Relaxed surfaces of GaAl3O6 (R3)

Miller indices refer to the conventional cell with roughly a = 4.8 Å, c = 13.1 Å. A slab's termination, or an adsorbate's site, needn't be the most stable one. Unless it was free, the lattice is the bulk crystal's, which may come from another functional.

A (11-23) slab (15 Al, 5 Ga and 30 O atoms), relaxed in r2SCAN with the first 15 atoms held:
50
Lattice="5.1778 0 0 2.2398 8.0352 0 0 0 24.2039" pbc="T T F"
O 5.723 5.517 10.165
O 4.193 0.291 10.293
Ga 2.272 0.81 10.908
Al 4.254 6.03 11.188
O 2.456 6.594 11.8
Al 4.927 2.956 12
O 1.561 3.72 11.964
O 0.84 1.321 12.055
Al 4.559 0.172 12.216
O 5.039 7.343 12.25
O 3.483 1.811 12.274
O 4.193 4.621 12.402
Ga 2.272 5.14 13.016
Al 2.015 2.325 13.296
O 5.394 2.889 13.909
O 4.524 5.89 7.586
O 3.68 2.927 7.694
Al 6.193 5.581 7.706
O 2.969 0.59 7.816
O 0.61 1.134 7.9
Al 2.025 2.211 7.951
O 1.22 3.915 8.046
O 2.149 6.724 8.13
Al 3.801 7.568 8.09
Al 4.285 1.462 8.786
Ga 4.212 4.277 8.765
O 2.355 2.27 9.745
O 3.794 7.397 9.908
O 3.007 4.991 9.976
Al 2.003 6.674 9.998
O 4.993 3.013 10.084
Al 1.523 3.847 10.149
O 4.532 0.036 14.1
Al 5.01 7.324 14.083
O 6.023 5.655 14.207
O 2.805 3.664 14.307
Al 4.546 4.5 14.254
O 3.545 6.181 14.347
O 2.063 0.919 14.439
Ga 5.155 1.651 15.446
Al 2.218 6.848 15.407
O 4.393 4.352 16.111
Al 2.722 3.57 16.154
O 5.466 7.284 16.157
Al 2.261 0.889 16.261
O 0.682 0.057 16.433
O 3.659 1.971 16.442
O 1.334 2.51 16.49
O 2.08 5.286 16.628
Ga 5.496 5.556 16.685

A (10-17) slab (18 Al, 6 Ga and 36 O atoms), relaxed in r2SCAN with the first 24 atoms held:
60
Lattice="4.816 0 0 -2.408 10.6671 0 0 0 24.9899" pbc="T T F"
O 3.143 3.222 10.648
Ga 0 0.016 10.793
Al 2.408 1.522 10.834
O 1.633 8.944 10.861
O 0.91 4.427 11.189
O -0.671 10.464 11.544
Al 2.408 7.284 11.576
O 3.171 5.589 11.71
Al 0 8.736 11.736
O 3.854 1.022 12.093
O 0.735 7.027 12.355
Ga 2.408 3.821 12.501
Al 0 5.327 12.541
O 1.633 2.082 12.569
O -1.498 8.232 12.896
Al 2.408 0.422 13.284
O -0.671 3.603 13.252
Al 0 1.874 13.443
O 0.763 9.394 13.418
O 1.446 4.827 13.801
O 0.735 0.165 14.063
Ga 0 7.626 14.209
Al 2.408 9.132 14.249
O -0.775 5.887 14.277
O 1.311 10.605 7.015
O 1.486 1.152 7.426
Ga 2.319 2.639 7.909
Al -0.143 0.881 8.084
O 4.092 2.643 8.107
Al -0.004 10.229 8.057
O 0.611 8.363 8.301
O 1.512 4.042 8.686
O -1.664 9.875 8.833
O -0.809 5.196 9.154
Ga -0.001 6.807 9.211
Al 2.177 8.438 9.196
O 3.297 0.504 9.532
Al 0 3.484 9.651
O 1.788 6.656 9.776
O 0.787 1.748 10.022
Al 2.428 4.895 10.024
O -0.99 7.862 10.421
O 3.357 1.373 14.582
Al -0.031 4.257 14.966
O 1.714 7.449 15.009
O 0.708 2.53 15.208
Al 2.404 5.648 15.316
O -0.938 8.735 15.475
Al 2.413 2.334 15.731
O 3.182 3.906 15.798
Ga 0.276 0.671 15.888
O 1.612 9.859 16.074
O 0.857 5.178 16.304
O 1.93 0.853 16.727
O 3.192 6.501 16.865
Al 2.507 8.229 16.869
Al -0.023 9.571 16.939
Al 0.07 6.492 17.079
O 0.862 7.937 17.53
O -1.391 9.248 17.936

A (01-15) slab (15 Al, 5 Ga and 30 O atoms), relaxed in r2SCAN with the first 20 atoms held:
50
Lattice="4.816 0 0 2.408 8.2097 0 0 0 24.8302" pbc="T T F"
O 3.171 6.495 10.365
Ga 4.816 3.286 10.674
Al 4.816 0.05 10.75
O 3.854 1.646 10.79
O 5.551 5.161 11.203
O 1.633 0.662 11.408
Al 2.408 5.667 11.849
Al 2.408 2.417 11.904
O 3.318 4.042 11.906
O 6.553 7.461 12.295
O 5.579 2.963 12.584
Ga 4.816 7.964 12.893
Al 4.816 4.728 12.969
O 3.854 6.324 13.009
O 3.143 1.629 13.422
O 1.633 5.34 13.627
O 0.91 0.51 14.125
Al 4.816 2.135 14.068
Al 2.408 7.095 14.123
O 4.145 3.929 14.514
O 6.958 8.028 6.717
O 5.344 2.941 7.085
Al 4.697 1.346 7.534
Al 5.077 4.561 7.603
O 4.386 6.17 7.856
Ga 2.665 6.886 7.979
O 1.9 5.023 8.062
O 3.1 1.859 8.17
Al 2.577 3.476 8.648
O 0.764 0.537 8.981
O 4.176 4.169 9.174
Al 2.413 0.957 9.628
O 5.745 7.589 9.67
Al 4.769 6.099 9.78
O 1.737 2.827 10.073
O 5.586 7.607 14.761
Ga 2.438 4.311 15.075
Al 2.414 1.219 15.254
O 1.421 2.78 15.251
O 3.059 6.334 15.617
O 4.029 1.769 15.838
Al 4.697 6.879 16.132
O 5.441 5.321 16.626
O 1.84 0.283 16.711
Al 4.63 3.455 16.654
O 3.024 4.261 16.982
Al 2.225 5.813 17.219
Ga 5.001 0.836 17.449
O 6.78 7.378 17.88
O 5.16 2.516 18.026

A (10-14) slab (24 Al, 8 Ga and 48 O atoms), relaxed in r2SCAN with the first 36 atoms held:
80
Lattice="8.5555 0 0 3.1336 7.961 0 0 0 24.3005" pbc="T T F"
O 7.664 0.33 10.319
O 2.958 1.092 10.333
O 4.953 4.311 10.319
O 8.803 5.072 10.333
Al 3.915 2.666 10.612
Al 9.759 6.647 10.612
Ga 0.953 0.649 10.673
Ga 6.797 4.629 10.673
Al 6.403 1.447 11.118
Al 9.352 3.456 11.076
Al 3.692 5.428 11.118
Al 6.641 7.437 11.076
O 7.45 2.972 11.349
O 2.611 3.802 11.306
O 4.739 6.953 11.349
O 8.456 7.783 11.306
O 4.924 2.253 12.122
O 10.769 6.233 12.122
O 0.958 1.817 12.178
O 6.803 5.797 12.178
O 3.175 0.186 12.896
O 7.025 0.948 12.909
O 9.019 4.167 12.896
O 4.314 4.928 12.909
Ga 5.019 0.505 13.249
Al 7.981 2.522 13.188
Ga 2.308 4.485 13.249
Al 5.27 6.503 13.188
Al 1.914 1.304 13.694
Al 4.863 3.312 13.652
Al 7.759 5.284 13.694
Al 10.708 7.293 13.652
O 2.961 2.828 13.925
O 6.678 3.658 13.882
O 8.806 6.809 13.925
O 3.967 7.639 13.882
O 2.71 6.414 7.021
O 1.225 1.995 7.058
O 5.239 5.324 7.575
O 3.624 0.386 7.729
O 9.237 4.441 7.672
O 7.209 1.222 7.753
Ga 2.488 4.871 7.876
Al 8.475 2.701 7.963
Al 5.651 6.884 8.149
Ga 5.425 0.726 8.21
Al 2.323 1.642 8.32
Al 11.142 7.574 8.304
O 3.473 3.256 8.43
Al 5.252 3.886 8.543
O 7.089 3.881 8.708
Al 8.222 5.441 8.659
O 9.148 7.023 8.755
O 4.368 7.921 8.766
O 6.736 6.352 9.548
O 5.369 1.996 9.599
O 9.434 2.412 9.591
O 2.697 5.881 9.641
O 6.313 6.217 14.647
O 9.075 2.048 14.73
O 4.975 1.622 14.784
O 2.287 5.687 14.755
O 7.276 0.071 15.538
O 4.495 4.029 15.508
O 8.51 4.902 15.556
Al 9.291 6.481 15.631
Ga 0.64 0.014 15.821
Al 3.517 2.335 15.928
O 2.492 0.627 15.956
Al 8.913 3.277 16.017
Al 3.194 5.015 16.136
Al 5.999 1.205 16.281
Al 6.539 6.859 16.279
O 2.145 3.518 16.527
O 8.209 7.515 16.578
O 7.347 2.597 16.677
Ga 5.943 3.876 16.82
O 3.618 6.51 16.886
O 4.856 2.27 17.215
O 6.266 5.526 17.378

A (11-23) slab (24 Al, 8 Ga and 48 O atoms), relaxed in r2SCAN with the first 30 atoms held:
80
Lattice="5.1778 0 0 2.2398 8.0352 0 0 0 30.5302" pbc="T T F"
Al 4.559 0.172 12.216
O 5.039 7.343 12.25
O 3.483 1.811 12.274
O 4.193 4.621 12.402
Ga 2.272 5.14 13.016
Al 2.015 2.325 13.296
O 5.394 2.889 13.909
O 4.499 0.014 14.073
Al 4.927 7.286 14.108
O 6.018 5.651 14.164
Al 4.559 4.502 14.325
O 2.799 3.637 14.358
O 3.483 6.141 14.382
O 1.953 0.915 14.511
Ga 5.21 1.434 15.125
Al 2.015 6.655 15.405
O 5.394 7.218 16.017
Al 2.687 3.581 16.217
O 4.499 4.344 16.182
O 3.778 1.946 16.273
Al 2.319 0.797 16.434
O 1.243 2.435 16.491
O 2.799 7.967 16.467
O 1.953 5.245 16.62
Ga 5.21 5.764 17.234
Al 4.953 2.949 17.514
O 3.154 3.513 18.126
O 2.259 0.639 18.29
Al 2.687 7.911 18.326
O 3.778 6.275 18.382
O 4.504 5.849 7.59
O 3.69 2.874 7.67
O 2.969 0.555 7.795
O 0.625 1.114 7.869
Al 2.026 2.193 7.938
Al 6.159 5.584 7.894
O 1.257 3.895 8.073
O 2.165 6.732 8.147
Al 3.806 7.538 8.07
Al 4.291 1.405 8.722
Ga 4.16 4.239 8.732
O 2.353 2.26 9.741
O 3.827 7.401 9.916
O 3.034 4.987 9.994
O 5.769 5.55 10.007
Al 2.068 6.699 10.005
O 4.987 3.034 10.086
Al 1.522 3.835 10.127
O 4.213 0.297 10.254
Ga 2.302 0.829 10.92
Al 4.304 6.006 11.168
O 2.448 6.597 11.818
O 0.834 1.324 12.046
Al 4.908 2.94 11.978
O 1.524 3.739 11.959
O 5.762 4.251 18.555
Al 2.335 5.148 18.587
O 6.418 6.769 18.576
O 4.901 1.539 18.707
Ga 2.927 2.074 19.359
Al 4.928 7.25 19.629
O 3.131 7.826 20.272
Al 5.692 4.227 20.395
O 2.278 4.987 20.442
O 1.511 2.571 20.548
O 3.48 0.573 20.633
Al 5.211 1.409 20.57
O 4.219 3.096 20.675
O 4.996 5.855 20.768
Al 2.899 3.767 21.75
Ga 2.896 6.613 21.809
O 5.069 1.262 22.435
Al 3.401 0.485 22.483
O 6.152 4.198 22.499
Al 5.188 5.832 22.594
O 3.606 5.01 22.771
O 6.575 6.921 22.791
O 4.259 7.458 22.831
O 2.76 2.2 22.957
Ga 0.996 2.465 23.006

A (01-15) slab (24 Al, 8 Ga and 48 O atoms), relaxed in r2SCAN with the first 30 atoms held:
80
Lattice="4.816 0 0 2.408 8.2097 0 0 0 31.4872" pbc="T T F"
O 5.579 2.963 12.584
Ga 4.816 7.964 12.893
Al 4.816 4.728 12.969
O 3.854 6.324 13.009
O 3.143 1.629 13.422
O 1.633 5.34 13.627
O 0.91 0.51 14.125
Al 4.816 2.135 14.068
Al 2.408 7.095 14.123
O 4.145 3.929 14.514
O 5.579 7.641 14.803
Ga 2.408 4.433 15.112
Al 2.408 1.197 15.188
O 1.446 2.793 15.228
O 3.143 6.307 15.641
O 4.041 1.809 15.846
Al 4.816 3.564 16.342
O 5.726 5.188 16.344
Al 4.816 6.813 16.287
O 1.737 0.398 16.733
O 3.171 4.11 17.022
Ga 4.816 0.901 17.331
Al 2.408 5.875 17.407
O 6.262 7.471 17.447
O 5.551 2.776 17.86
O 4.041 6.487 18.065
Al 2.408 3.282 18.506
Al 2.408 0.032 18.561
O 3.318 1.657 18.563
O 1.737 5.076 18.952
O 6.909 7.982 6.677
O 5.193 2.896 6.981
Al 4.628 1.307 7.501
Al 5.081 4.486 7.588
O 4.39 6.107 7.832
Ga 2.676 6.809 7.866
O 1.923 4.938 8.003
O 3.049 1.83 8.172
Al 2.641 3.463 8.708
O 0.725 0.501 8.943
O 4.228 4.134 9.208
Al 2.365 0.941 9.624
O 5.681 7.571 9.657
Al 4.731 6.062 9.766
O 1.741 2.807 10.089
O 3.117 6.457 10.352
Al 7.185 8.189 10.65
O 3.848 1.631 10.782
Ga 4.848 3.245 10.768
O 5.565 5.168 11.157
O 1.607 0.654 11.387
Al 2.426 2.383 11.918
O 3.321 4.033 11.893
Al 2.402 5.679 11.864
O 6.542 7.454 12.27
O 0.767 0.578 19.235
Al 4.822 2.335 19.636
Ga 4.807 5.623 19.58
O 3.859 3.948 19.651
O 5.556 7.463 20.08
O 1.636 2.937 20.31
Al 2.396 4.728 20.733
O 3.322 6.34 20.779
Al 2.414 7.996 20.819
O 4.171 1.559 21.147
O 5.591 5.237 21.423
Ga 2.465 1.935 21.726
O 1.442 0.405 21.94
Al 4.838 7.054 21.92
O 3.04 3.962 22.26
O 6.445 7.624 22.527
Al 4.673 4.496 22.767
O 5.427 2.964 23.322
Al 4.634 1.096 23.381
O 4.269 6.114 23.373
O 3.025 1.897 23.647
Al 2.226 3.453 23.878
Ga 2.635 6.664 24.149
O 2.036 4.999 24.594
O 0.357 0.136 24.728

A (11-20) slab (15 Al, 5 Ga and 30 O atoms), relaxed in r2SCAN with the first 16 atoms held:
50
Lattice="5.1778 0 0 0.6982 7.0367 0 0 0 25.4439" pbc="T T F"
O 3.495 0.677 11.076
O 2.101 2.866 11.103
O 0.545 5.31 11.25
O 3.08 5.328 11.786
O 4.696 2.79 11.973
O 0.863 0.677 12.077
Al 4.229 1.044 12.748
Al 1.316 2.486 12.748
Ga 4.512 4.52 12.748
Al 1.621 5.976 12.748
O 1.255 4.195 13.484
O 5.039 6.385 13.511
O 2.785 1.792 13.658
O 5.32 1.81 14.194
O 2.456 6.308 14.381
O 3.801 4.196 14.485
O 2.98 5.395 6.915
O 4.747 2.823 7.22
O 0.793 0.729 7.32
Ga 4.193 4.469 7.817
Al 1.738 6.076 7.936
Al 4.328 1.109 8.007
Al 1.188 2.465 8.038
O 1.302 4.207 8.616
O 5.033 6.355 8.578
O 2.788 1.804 8.767
O 5.315 1.813 9.488
O 2.475 6.327 9.598
O 3.797 4.202 9.679
Al 1.979 4.569 10.31
Al 4.276 5.983 10.291
Ga 1.603 0.991 10.383
Al 3.851 2.488 10.37
Al 1.993 4.55 15.126
Al 4.24 6.01 15.121
Ga 1.55 1.004 15.201
Al 3.871 2.452 15.18
O 3.466 0.667 15.853
O 2.113 2.869 15.874
O 0.536 5.312 15.967
O 3.056 5.316 16.674
O 4.704 2.761 16.881
O 0.843 0.694 16.997
Al 1.48 5.925 17.483
Al 4.032 0.976 17.576
Al 1.493 2.551 17.569
Ga 4.583 4.561 17.559
O 1.168 4.206 18.232
O 5.05 6.365 18.248
O 2.791 1.815 18.438

A (2-1-13) slab (15 Al, 5 Ga and 30 O atoms), relaxed in r2SCAN with the first 17 atoms held:
50
Lattice="5.1778 0 0 2.2398 8.0352 0 0 0 24.2671" pbc="T T F"
Ga 3.814 7.596 10.171
O 4.341 3.136 10.269
Al 0.923 2.629 10.971
Al 6.468 5.413 11.188
O 3.103 4.971 11.811
Al 3.556 0.452 12
O 2.382 2.048 11.975
O 3.998 7.658 12.066
O 5.025 1.574 12.226
O 5.734 4.07 12.25
Ga 3.814 3.267 12.28
O 6.58 6.842 12.378
Al 3.163 6.335 13.08
Al 1.291 1.084 13.296
O 3.103 0.641 13.919
Al 5.796 4.157 14.108
O 4.622 5.753 14.083
O 6.131 5.591 7.572
Al 4.449 5.844 7.6
O 5.431 2.689 7.701
O 4.795 0.315 7.846
Al 1.236 1.127 7.945
O 2.68 2.164 7.915
O 4.37 7.51 8.003
Ga 1.652 3.828 8.067
O 3.377 4.681 8.105
Al 4.177 1.84 8.826
Al 6.272 7.108 8.819
O 0.895 1.256 9.771
O 2.387 6.394 9.901
O 1.751 3.965 9.994
Al 3.518 4.738 9.955
O 4.989 5.901 10.041
O 3.476 0.362 10.108
O 4.001 3.318 14.229
O 2.056 5.269 14.332
Ga 6.07 6.997 14.29
O 2.782 7.766 14.317
O 1.361 2.526 14.438
Al 3.238 1.867 15.411
Al 3.376 4.647 15.432
Al 2.804 7.907 16.139
O 5.282 4.321 16.185
O 6.346 7.047 16.23
O 4.724 1.439 16.342
Ga 0.99 2.576 16.358
O 1.991 0.903 16.457
O 2.687 3.382 16.471
O 3.529 6.222 16.615
Al 5.199 5.953 16.709

A (11-26) slab (21 Al, 7 Ga and 42 O atoms), relaxed in r2SCAN with the first 30 atoms held:
70
Lattice="7.0713 0 0 -3.28 7.6696 0 0 0 24.2926" pbc="T T F"
O 5.849 2.594 10.205
O 4.81 4.972 10.224
Al -1.824 6.78 10.316
Ga 1.664 6.76 10.258
O 3.571 7.593 10.322
Al -0.453 4.342 10.649
O 1.271 3.633 10.656
Al 3.115 4.356 10.688
O 2.326 0.812 10.782
O -0.04 6.149 10.852
O 4.81 0.436 11.842
O 2.569 5.727 11.823
Ga 1.664 2.224 11.876
Al 5.248 2.244 11.934
O 3.571 3.057 11.94
O -2.009 6.766 12.274
Al -0.165 7.49 12.305
Al 3.338 7.476 12.266
O -0.954 3.945 12.4
O -0.04 1.613 12.47
O 2.569 1.191 13.441
O 1.53 3.569 13.459
Ga -1.616 5.357 13.494
Al 1.968 5.378 13.551
O 0.291 6.19 13.558
O 5.062 2.23 13.891
Al 3.338 2.94 13.884
Al -0.165 2.954 13.923
O 2.837 7.079 14.017
O 3.751 4.746 14.087
O 0.917 6.446 6.905
O 2.926 1.138 7.039
O 2.141 4.061 6.984
O 3.284 7.421 7.035
Al 4.64 0.493 7.173
Ga 1.17 0.55 7.209
O 4.784 5.12 7.258
Al 2.852 5.6 7.316
O 5.546 2.054 7.553
Al -0.567 5.752 7.624
Ga 4.911 3.609 8.412
O 0.964 1.822 8.586
Al 1.53 3.671 8.577
O -1.253 7.118 8.613
O -0.184 4.393 8.675
O 4.56 0.455 9.046
Al 2.853 1.228 9.074
O 2.376 5.403 9.14
Al 6.333 1.314 9.152
O 3.262 2.998 9.205
Al 1.944 0.811 15.147
Ga 5.528 0.755 15.089
O 0.309 1.69 15.142
O -0.753 4.277 15.052
O -1.77 6.714 15.074
O 1.75 5.419 15.539
O 2.848 2.575 15.596
Al -0.015 6.044 15.65
O 3.796 0.216 15.702
Al 3.64 6.092 15.723
O 3.159 7.612 16.634
Ga 2.053 3.988 16.668
Al 3.598 1.528 16.902
Al -1.317 4.087 16.888
O 3.866 4.687 16.904
Al 0.19 1.518 17.033
O 5.229 2.256 17.111
O 1.923 1.007 17.204
O -0.571 5.615 17.237
O 0.508 3.246 17.385

A (11-20) slab (24 Al, 8 Ga and 48 O atoms), relaxed in r2SCAN with the first 26 atoms held:
80
Lattice="5.1778 0 0 0.6982 7.0367 0 0 0 32.6679" pbc="T T F"
O 1.255 4.195 13.484
O 5.039 6.385 13.511
O 2.785 1.792 13.658
O 5.32 1.81 14.194
O 2.456 6.308 14.381
O 3.801 4.196 14.485
Ga 1.574 1.002 15.156
Al 3.861 2.458 15.156
Al 1.989 4.562 15.156
Al 4.254 6.004 15.156
O 3.495 0.677 15.892
O 2.101 2.866 15.919
O 0.545 5.31 16.066
O 3.08 5.328 16.602
O 4.696 2.79 16.789
O 0.863 0.677 16.893
Al 4.229 1.044 17.564
Al 1.316 2.486 17.564
Ga 4.512 4.52 17.564
Al 1.621 5.976 17.564
O 1.255 4.195 18.3
O 5.039 6.385 18.327
O 2.785 1.792 18.474
O 5.32 1.81 19.01
O 2.456 6.308 19.197
O 3.801 4.196 19.301
O 2.984 5.393 6.907
O 4.761 2.823 7.214
O 0.804 0.731 7.317
Ga 4.198 4.466 7.805
Al 1.744 6.077 7.928
Al 4.337 1.112 8
Al 1.202 2.463 8.035
O 1.31 4.207 8.61
O 5.039 6.354 8.561
O 2.801 1.808 8.758
O 5.326 1.813 9.487
O 2.482 6.328 9.592
O 3.803 4.203 9.672
Al 1.986 4.566 10.3
Al 4.284 5.982 10.27
Ga 1.605 0.988 10.392
Al 3.86 2.489 10.368
O 3.503 0.674 11.052
O 2.108 2.86 11.095
O 0.552 5.316 11.226
O 3.08 5.325 11.783
O 4.696 2.797 11.99
O 0.863 0.676 12.099
Al 4.231 1.039 12.748
Ga 4.503 4.537 12.745
Al 1.629 5.966 12.744
Al 1.312 2.493 12.757
Ga 1.576 0.996 19.967
Al 3.856 2.463 19.967
Al 1.979 4.571 19.973
Al 4.267 5.993 19.977
O 3.493 0.675 20.69
O 2.094 2.869 20.715
O 0.55 5.313 20.877
O 3.08 5.325 21.442
O 4.687 2.79 21.623
O 0.858 0.684 21.722
Al 4.224 1.032 22.348
Al 1.299 2.493 22.34
Ga 4.482 4.52 22.444
Al 1.628 5.973 22.411
O 1.219 4.185 23.08
O 5.046 6.388 23.101
O 2.77 1.795 23.191
O 5.287 1.799 23.906
O 2.459 6.28 24.111
O 3.773 4.213 24.235
Al 3.714 2.405 24.713
Ga 1.636 1.045 24.786
Al 1.788 4.494 24.805
Al 4.425 6.072 24.8
O 3.4 0.69 25.46
O 2.105 2.846 25.476
O 0.547 5.335 25.666

A (2-1-13) slab (24 Al, 8 Ga and 48 O atoms), relaxed in r2SCAN with the first 30 atoms held:
80
Lattice="5.1778 0 0 2.2398 8.0352 0 0 0 30.5934" pbc="T T F"
O 5.025 1.574 12.226
O 5.734 4.07 12.25
Ga 3.814 3.267 12.28
O 6.58 6.842 12.378
Al 3.163 6.335 13.08
Al 1.291 1.084 13.296
O 3.103 0.641 13.919
Al 5.796 4.157 14.108
O 4.622 5.753 14.083
O 3.998 3.328 14.175
O 2.087 5.279 14.334
Ga 6.054 6.972 14.388
O 2.796 7.776 14.359
O 1.403 2.512 14.487
Al 3.163 2.005 15.188
Al 3.53 4.789 15.405
O 5.342 4.346 16.028
O 4.622 1.424 16.192
Al 2.858 7.863 16.217
O 6.237 7.033 16.283
O 2.087 0.95 16.443
Ga 0.876 2.642 16.497
O 2.796 3.446 16.467
O 3.642 6.218 16.596
Al 5.402 5.71 17.297
Al 3.53 0.459 17.514
O 0.165 0.017 18.137
Al 2.858 3.533 18.326
O 1.684 5.129 18.301
O 1.06 2.703 18.392
O 6.157 5.602 7.574
Al 4.473 5.85 7.622
O 5.459 2.696 7.685
O 4.82 0.335 7.824
Al 1.267 1.122 7.942
O 2.695 2.176 7.882
O 4.406 7.521 7.987
Ga 1.673 3.838 8.053
O 3.394 4.684 8.107
Al 4.194 1.869 8.771
Al 6.322 7.122 8.795
O 0.935 1.244 9.767
O 2.417 6.41 9.898
O 1.747 3.969 9.988
Al 3.507 4.744 9.963
O 4.991 5.9 10.032
O 3.502 0.361 10.096
O 4.337 3.123 10.224
Ga 3.89 7.606 10.216
Al 0.908 2.614 10.95
Al 6.437 5.425 11.158
O 3.111 4.97 11.826
Al 3.575 0.47 11.959
O 2.385 2.05 11.986
O 4.018 7.648 12.094
O 4.321 4.655 18.557
Ga 3.101 6.33 18.63
O 5.011 7.166 18.564
O 3.636 1.886 18.704
Al 5.434 1.368 19.409
Al 5.786 4.191 19.629
O 2.409 3.736 20.299
Al 5.038 7.217 20.382
O 1.692 0.794 20.503
Ga 3.161 2.041 20.626
O 5.037 2.811 20.644
O 3.287 6.402 20.556
O 4.278 0.299 20.652
O 5.806 5.617 20.757
Al 2.537 4.928 21.791
Al 2.651 7.729 21.777
Al 5.045 2.946 22.479
O 3.408 2.088 22.563
O 4.557 7.378 22.563
O 4.026 4.509 22.689
Ga 5.452 5.667 22.688
O 1.281 3.987 22.802
O 1.98 6.449 22.8
Al 2.252 0.99 23.021
O 0.579 1.266 22.959
